Relaxed surfaces of Ga2Sb2Mg2TeSe (Pm)

Miller indices refer to the conventional cell with roughly a = 6.2 Å, b = 4.3 Å, c = 8.7 Å, beta = 90.3°. A slab's termination, or an adsorbate's site, needn't be the most stable one. Unless it was free, the lattice is the bulk crystal's, which may come from another functional.

A (001) slab (4 Ga, 4 Mg, 4 Sb, 2 Se and 2 Te atoms), relaxed in r2SCAN+rVV10 with the first 8 atoms held:
16
Lattice="4.3224 0 0 0 6.1962 0 0 0 29.5909" pbc="T T F"
Se 2.161 4.382 11.401
Mg 0 5.82 11.441
Mg 2.161 2.986 13.591
Te 0 1.257 13.703
Sb 2.161 4.618 15.888
Ga 0 6.127 16.047
Ga 2.161 3.013 17.974
Sb 0 1.514 18.13
Sb 2.161 4.506 6.982
Ga 0 5.814 7.703
Ga 2.161 3.061 9.206
Sb 0 1.567 9.401
Se 2.161 4.399 20.099
Mg 0 5.866 20.3
Mg 2.161 2.45 21.753
Te 0 1.114 22.656

A (001) slab (4 Ga, 4 Mg, 4 Sb, 2 Se and 2 Te atoms), relaxed in r2SCAN+rVV10 with the first 8 atoms held:
16
Lattice="4.3224 0 0 0 6.1962 0 0 0 29.7775" pbc="T T F"
Sb 2.161 4.643 11.648
Ga 0 6.152 11.807
Ga 2.161 3.038 13.733
Sb 0 1.539 13.889
Se 2.161 4.382 15.888
Mg 0 5.82 15.929
Mg 2.161 2.986 18.078
Te 0 1.257 18.19
Se 2.161 4.304 7.105
Mg 0 5.444 7.645
Mg 2.161 3.042 9.316
Te 0 1.318 9.459
Sb 2.161 4.656 20.33
Ga 0 6.143 20.605
Ga 2.161 2.678 22.011
Sb 0 1.411 22.808

A (21-2) slab (10 Ga, 10 Mg, 10 Sb, 5 Se and 5 Te atoms), relaxed in r2SCAN+rVV10 with the first 8 atoms held:
40
Lattice="10.6361 0 0 3.5953 10.0668 0 0 0 23.2781" pbc="T T F"
Mg 7 7.646 11.526
Te 4.356 0.201 11.55
Ga 10.707 2.952 11.631
Se 4.406 7.655 11.625
Mg 7.12 0.177 11.733
Sb 8.071 2.83 11.738
Sb 11.629 5.399 11.709
Ga 3.623 5.243 11.752
Te 4.317 7.88 6.931
Sb 4.312 0.527 7.027
Sb 7.919 3.069 7.155
Se 11.302 5.168 7.247
Mg 3.159 5.532 7.649
Mg 6.932 8.063 7.689
Ga 6.756 0.805 7.774
Ga 10.398 3.051 7.956
Ga 3.65 1.623 9.342
Mg 10.471 6.432 9.341
Te 11.493 9.042 9.319
Se 7.892 6.436 9.426
Mg 3.656 8.896 9.42
Ga 7.152 4.006 9.548
Sb 1.007 1.494 9.604
Sb 4.519 4.09 9.557
Se 11.608 8.917 13.739
Te 0.807 1.494 13.785
Sb 8.197 6.542 13.81
Mg 3.583 8.861 13.825
Sb 4.545 4.094 13.94
Ga 7.183 4.117 13.905
Mg 3.579 1.453 13.958
Ga 10.851 6.472 14.019
Mg 6.886 0.351 15.449
Ga 6.924 8.072 15.455
Mg 10.468 3.317 15.63
Ga 3.497 5.812 15.62
Se 4.427 0.104 15.976
Te 7.806 2.836 16.176
Sb 11.632 5.724 16.393
Sb 4.527 8.058 16.389

A (010) slab (6 Ga, 6 Mg, 6 Sb, 3 Se and 3 Te atoms), relaxed in r2SCAN+rVV10 with the first 8 atoms held:
24
Lattice="6.1962 0 0 -0.0248 8.7282 0 0 0 25.126" pbc="T T F"
Sb 1.539 1.166 11.482
Mg 5.82 3.206 11.482
Te 1.257 5.467 11.482
Ga 6.127 7.812 11.482
Ga 3.038 1.01 13.644
Se 4.382 3.165 13.644
Mg 2.986 5.355 13.644
Sb 4.618 7.653 13.644
Sb 1.786 1.103 6.89
Te 1.315 5.53 6.903
Mg 0.117 3.166 7.71
Ga 0.348 7.831 7.699
Mg 2.917 5.381 9.185
Ga 2.971 1.057 9.253
Se 4.347 3.206 9.349
Sb 4.553 7.675 9.367
Sb 1.485 1.146 15.762
Mg 5.84 3.241 15.808
Te 1.274 5.499 15.87
Ga 6.046 7.794 15.884
Ga 3.457 1.007 17.45
Mg 3.426 5.493 17.596
Se 4.451 3.168 17.949
Sb 4.901 7.772 18.282

A (111) slab (16 Ga, 16 Mg, 16 Sb, 8 Se and 8 Te atoms), relaxed in r2SCAN+rVV10 with the first 22 atoms held:
64
Lattice="9.7398 0 0 -3.8048 14.6229 0 0 0 27.513" pbc="T T F"
Se 3.8 1.249 11.968
Se 1.898 8.56 11.968
Mg 5.766 2.943 12.056
Mg 3.864 10.255 12.056
Te 4.912 5.464 12.823
Te 3.009 12.776 12.823
Ga 7.016 7.135 13.006
Ga 5.114 14.447 13.006
Ga -0.046 3.942 13.725
Ga -1.948 11.254 13.725
Sb 7.821 2.095 13.788
Sb 5.918 9.406 13.788
Mg 2.874 1.066 14.387
Mg 0.971 8.378 14.387
Sb -0.861 6.278 14.631
Sb -2.764 13.589 14.631
Se 1.882 3.305 15.251
Mg 3.848 5 15.338
Se -0.021 10.616 15.251
Mg 1.946 12.311 15.338
Te 4.896 0.209 16.106
Te 2.994 7.52 16.106
Sb -1.391 11.981 7.255
Sb 2.536 2.043 7.746
Sb 0.427 9.783 7.706
Ga -0.287 14.279 7.836
Mg 4.245 4.083 8.505
Mg 2.464 11.399 8.512
Se 3.574 6.489 8.618
Se 1.99 13.902 8.792
Mg 7.714 0.857 9.221
Mg 5.524 7.913 9.159
Te 6.84 3.436 9.368
Te 4.943 10.6 9.418
Ga -2.592 12.256 9.634
Ga -0.986 5.066 10.236
Ga 1.935 1.779 10.308
Ga 0.095 9.339 10.326
Sb -1.832 7.466 10.48
Sb -3.668 14.508 10.513
Mg 2.877 6.344 11.084
Mg 0.965 13.634 11.226
Sb 1.136 4.115 11.316
Sb -0.848 11.521 11.401
Ga 7.037 1.887 16.271
Ga 5.256 9.095 16.387
Sb 4.084 11.434 16.93
Sb 5.965 4.206 16.962
Ga 7.85 6.082 17.136
Ga 5.972 13.275 17.085
Mg -1.062 10.343 17.74
Mg 1.044 3.194 17.767
Sb 8.919 1.02 17.89
Sb 6.847 8.237 18.217
Mg 1.312 7.349 18.284
Se -0.085 5.308 18.608
Se -2.003 12.578 18.564
Mg -0.143 14.299 18.78
Ga 5.349 2.674 18.994
Ga 2.645 11.536 19.094
Ga 6.859 0.741 19.459
Te 2.891 2.273 19.639
Te 0.942 9.651 19.648
Sb 1.906 13.433 20.649

A (010) slab (12 Ga, 12 Mg, 12 Sb, 6 Se and 6 Te atoms), relaxed in r2SCAN+rVV10:
48
Lattice="8.7282 0 0 0.0352 12.3924 0 0 0 27.2872" pbc="T T F"
Sb 7.756 1.316 6.826
Se 3.123 1.825 7.266
Mg 5.488 2.615 7.694
Ga 0.959 2.738 7.674
Sb 1.16 10.625 8.983
Te 5.522 11.127 8.989
Te 5.512 5.038 9.178
Ga 7.911 12.331 9.156
Mg 3.116 0.175 9.298
Sb 1.152 4.769 9.346
Mg 3.26 6.448 9.909
Ga 7.78 6.124 9.955
Sb 7.661 1.574 11.317
Mg 5.361 9.698 11.295
Se 3.169 1.888 11.392
Ga 1.059 9.637 11.354
Mg 5.383 3.244 11.494
Ga 1.009 3.189 11.564
Sb 7.649 8.04 11.649
Se 3.222 8.234 11.635
Ga 7.774 0.184 13.561
Mg 3.207 0.509 13.559
Te 5.464 5.025 13.635
Sb 1.174 10.991 13.634
Sb 1.156 4.795 13.653
Ga 7.792 6.38 13.726
Mg 3.225 6.705 13.728
Te 5.482 11.221 13.652
Sb 7.632 1.844 15.638
Se 3.205 2.038 15.652
Ga 1.026 9.385 15.724
Mg 5.401 9.441 15.793
Ga 1.041 3.441 15.933
Se 3.187 8.084 15.895
Mg 5.344 3.502 15.993
Sb 7.679 7.771 15.971
Ga 7.797 12.32 17.333
Mg 3.243 0.251 17.378
Sb 1.17 10.966 17.941
Mg 3.134 6.371 17.989
Ga 7.894 6.135 18.131
Te 5.53 11.234 18.109
Sb 1.142 4.429 18.304
Te 5.505 4.931 18.298
Mg 5.506 8.812 19.593
Ga 0.976 8.934 19.613
Se 3.14 8.021 20.021
Sb 7.774 7.512 20.461
